Relaxed structures: Im-3m W(110) on P4/mmm TaRu(110)

10 cells of W(110) on 5 of TaRu(110), with [1-11] along [1-11]; the film is strained by +3.7% and −0.7% in the plane and −1.0% along its normal. The learned potential PET-MAD placed the film on the substrate, for up to three pairs of terminations. DFT then relaxed up to 6 Å on each side of the interface, with the rest of the substrate held and the rest of the film rigid, and the same atoms of each slab alone.

The interface (Ru30Ta30W60), relaxed in r2SCAN+rVV10:
120
Lattice="3.3781 4.3018 0 -10.1344 8.6036 0 0 0 38.4" pbc="T T F"
Ta 0.007 2.152 7.145
Ta -6.749 6.454 7.145
Ta -3.371 6.454 7.145
Ta 0.007 6.454 7.145
Ta -6.749 10.756 7.145
Ru -5.057 4.301 7.342
Ru -1.678 4.301 7.342
Ru 1.7 4.301 7.342
Ru -8.435 8.603 7.342
Ru -5.057 8.603 7.342
Ta 0 0 9.308
Ta -3.378 4.301 9.308
Ta 0 4.301 9.308
Ta -6.756 8.603 9.308
Ta -3.378 8.603 9.308
Ru -1.696 2.15 9.426
Ru 1.682 2.15 9.426
Ru -5.074 6.451 9.426
Ru -1.696 6.451 9.426
Ru -5.074 10.753 9.426
Ta 0 2.15 11.531
Ru -5.068 4.303 11.539
Ru -1.689 4.303 11.539
Ru 1.689 4.302 11.539
Ta -6.756 6.452 11.531
Ta -3.378 6.452 11.531
Ta 0 6.452 11.531
Ru -8.446 8.604 11.539
Ru -5.068 8.604 11.539
Ta -6.756 10.754 11.531
Ru -1.822 2.192 13.637
Ta 0.043 0.135 13.726
Ta 0.044 4.204 13.735
Ta -3.373 4.465 13.712
Ru -5.316 6.402 13.674
Ru -1.471 6.472 13.68
Ta -6.788 8.565 13.71
Ru -5.125 10.701 13.688
Ru -8.206 10.78 13.686
Ta -3.412 8.416 13.76
Ta 0.087 2.26 15.832
Ru -4.872 4.255 15.817
Ru -1.699 4.367 15.785
Ru 1.863 4.378 15.805
Ru -8.381 8.533 15.773
Ru -5.343 8.487 15.849
Ta -6.883 6.189 15.891
Ta 0.147 6.442 15.944
Ta -3.368 6.555 15.857
Ta -6.83 10.788 16.029
Ta -3.274 4.611 18.017
Ru -5.381 6.229 17.997
Ru -1.447 6.537 18.005
Ta -3.597 8.204 18.011
Ru -5.077 10.734 18.046
Ta -0.341 3.898 18.065
Ta -6.755 8.578 18.106
Ta -9.524 9.353 18.053
Ru -1.902 1.639 18.235
Ru 2.194 2.998 18.256
W -2.555 3.209 20.291
W -0.881 5.355 20.317
W -3.522 6.279 20.27
W -6.249 7.122 20.343
W -8.978 7.953 20.318
W -1.837 8.428 20.297
W -4.567 9.287 20.334
W -7.305 10.099 20.327
W 0.151 2.355 20.365
W 1.825 4.516 20.366
W 0.654 0.858 22.532
W 2.355 3.005 22.534
W -0.363 3.868 22.53
W -3.058 4.749 22.505
W -5.74 5.606 22.508
W 1.321 6.028 22.525
W -1.359 6.889 22.504
W -4.047 7.749 22.503
W -6.769 8.605 22.539
W -5.082 10.753 22.518
W 0.151 2.371 24.727
W -2.551 3.235 24.729
W 1.84 4.521 24.736
W -0.865 5.39 24.727
W -3.556 6.243 24.717
W -6.255 7.102 24.72
W -8.96 7.959 24.736
W -1.87 8.398 24.72
W -4.565 9.251 24.727
W -7.274 10.113 24.73
W 0.664 0.865 26.937
W 2.353 3.016 26.937
W -0.349 3.876 26.937
W -3.052 4.737 26.937
W -5.754 5.597 26.937
W 1.34 6.027 26.937
W -1.363 6.888 26.937
W -4.065 7.748 26.937
W -6.768 8.608 26.937
W -5.079 10.759 26.937
W 0.158 2.369 29.146
W -2.544 3.229 29.146
W 1.847 4.52 29.146
W -0.855 5.38 29.146
W -3.558 6.241 29.146
W -6.26 7.101 29.146
W -8.963 7.961 29.146
W -1.868 8.392 29.146
W -4.571 9.252 29.146
W -7.274 10.112 29.146
W 0.663 0.862 31.268
W 2.352 3.013 31.268
W -0.35 3.874 31.268
W -3.053 4.734 31.268
W -5.755 5.595 31.268
W 1.339 6.025 31.268
W -1.364 6.885 31.268
W -4.066 7.745 31.268
W -6.769 8.606 31.268
W -5.08 10.757 31.268

The strained slab of Im-3m W(110) alone (W60), relaxed in r2SCAN+rVV10:
60
Lattice="3.3781 4.3018 0 -10.1344 8.6036 0 0 0 24" pbc="T T F"
W 0.136 2.402 6.553
W -2.567 3.262 6.553
W 1.824 4.553 6.553
W -0.878 5.413 6.553
W -3.58 6.273 6.553
W -6.283 7.134 6.553
W -8.985 7.995 6.553
W -1.891 8.424 6.553
W -4.594 9.285 6.553
W -7.297 10.145 6.553
W 0.642 0.896 8.681
W -2.061 1.757 8.681
W 2.331 3.047 8.681
W -0.372 3.908 8.681
W -3.074 4.768 8.681
W -5.777 5.628 8.681
W -1.385 6.919 8.681
W -4.088 7.779 8.681
W -6.79 8.64 8.681
W -5.101 10.791 8.681
W 0.135 2.402 10.899
W -2.568 3.263 10.899
W 1.824 4.553 10.899
W -0.878 5.413 10.899
W -3.581 6.274 10.899
W -6.283 7.134 10.899
W -8.986 7.995 10.899
W -1.892 8.425 10.899
W -4.594 9.285 10.899
W -7.297 10.146 10.899
W 0.642 0.897 13.108
W -2.061 1.757 13.108
W 2.331 3.048 13.108
W -0.372 3.908 13.108
W -3.074 4.769 13.108
W -5.777 5.629 13.108
W -1.385 6.919 13.108
W -4.088 7.78 13.108
W -6.79 8.64 13.108
W -5.101 10.791 13.108
W 0.136 2.401 15.317
W -2.566 3.261 15.317
W 1.825 4.552 15.317
W -0.877 5.412 15.317
W -3.58 6.272 15.317
W -6.282 7.133 15.317
W -8.985 7.993 15.317
W -1.891 8.423 15.317
W -4.593 9.284 15.317
W -7.296 10.144 15.317
W 0.641 0.894 17.439
W -2.062 1.755 17.439
W 2.33 3.045 17.439
W -0.373 3.905 17.439
W -3.075 4.766 17.439
W -5.778 5.626 17.439
W -1.386 6.917 17.439
W -4.089 7.777 17.439
W -6.791 8.637 17.439
W -5.102 10.788 17.439
